Relaxed structures: In0.3125Al0.6875As0.4375Sb0.5625/AlAs0.75Sb0.25 on InP(001)

Each layer is strained to the substrate's lattice, and an alloy is one quasirandom cell.

A superlattice of the two layers (Al39As29In9Sb19), relaxed in r2SCAN:
96
Lattice="8.3226 0 0 0 8.3226 0 0 0 35.7689" pbc="T T T"
Al 8.302 4.145 0.56
Al 4.183 4.006 0.694
In 8.269 0.029 0.8
Al 4.253 0.158 0.857
Sb 6.289 4.028 2.241
Sb 2.038 4.103 2.187
Sb 2.173 0.034 2.418
As 6.169 0.162 2.387
In 6.196 6.296 3.812
Al 6.255 2.041 3.977
In 2.159 6.151 4.031
In 2.018 2.146 4.151
As 4.299 2.181 5.463
As 4.258 6.126 5.546
As 8.137 2.078 5.597
Sb 8.257 6.249 5.662
In 4.246 0.01 6.957
Al 4.301 4.133 6.953
Al 8.184 0.133 7.104
Al 8.172 4.034 7.099
Sb 2.129 4.111 8.493
As 6.182 4.12 8.535
As 6.275 0.035 8.622
Sb 2.02 0.05 8.599
Al 6.229 6.217 9.878
Al 6.153 2.102 9.99
Al 2.091 6.221 10.088
Al 2.226 2.102 10.202
Sb 8.284 2.167 11.54
As 4.26 2.067 11.577
Sb 8.244 6.166 11.559
Sb 4.242 6.268 11.61
Al 4.217 4.036 13.045
Al 4.317 0.142 13.129
Al 8.271 4.154 13.22
In 8.167 0.02 13.267
Sb 2.134 4.117 14.644
Sb 2.21 0.028 14.659
As 6.083 0.154 14.847
Sb 6.181 4.039 14.788
In 6.095 6.325 16.335
In 2.227 6.244 16.393
Al 6.186 2.006 16.472
In 2.1 2.056 16.492
As 8.211 2.029 17.91
As 4.248 2.053 18.017
Sb 8.31 6.271 17.983
As 4.175 6.267 18.115
Al 0.049 4.016 19.34
Al 4.108 4.138 19.363
Al 4.176 0.023 19.456
Al 8.297 0.126 19.465
As 2.068 0.056 20.789
As 2.063 4.099 20.758
As 6.249 0.051 20.879
Sb 6.257 4.13 20.887
Al 1.985 6.238 22.07
Al 2.085 2.078 22.224
Al 6.364 6.354 22.285
Al 6.235 1.988 22.409
Sb 4.103 6.252 23.639
As 0.065 2.067 23.673
As 4.094 2.063 23.691
As 0.088 6.258 23.654
Al 0.112 4.16 25.034
Al 0.131 0.002 25.051
Al 4.027 0.087 25.144
Al 4.044 4.068 25.123
As 2.053 0.013 26.577
Sb 6.263 0.01 26.552
As 2.055 4.149 26.571
Sb 6.261 4.151 26.553
Al 2.075 6.258 27.936
Al 2.059 2.067 27.954
Al 6.245 6.24 28.134
Al 6.261 2.083 28.155
As 0.067 2.07 29.42
As 4.096 2.064 29.397
As 0.064 6.255 29.409
As 4.096 6.262 29.393
Al 0.135 4.156 30.744
Al 4.023 4.166 30.723
Al 0.041 0.009 30.797
Al 4.123 8.321 30.804
As 6.254 0.016 32.132
Sb 6.233 4.157 32.141
As 2.073 0.003 32.214
As 2.088 4.158 32.244
Al 6.242 1.985 33.625
Al 2.093 2.058 33.609
Al 2.022 6.262 33.591
Al 6.317 6.35 33.58
As 0.004 2.113 34.944
As 4.172 2.023 35.011
As 8.313 6.218 34.99
Sb 4.186 6.292 35.129
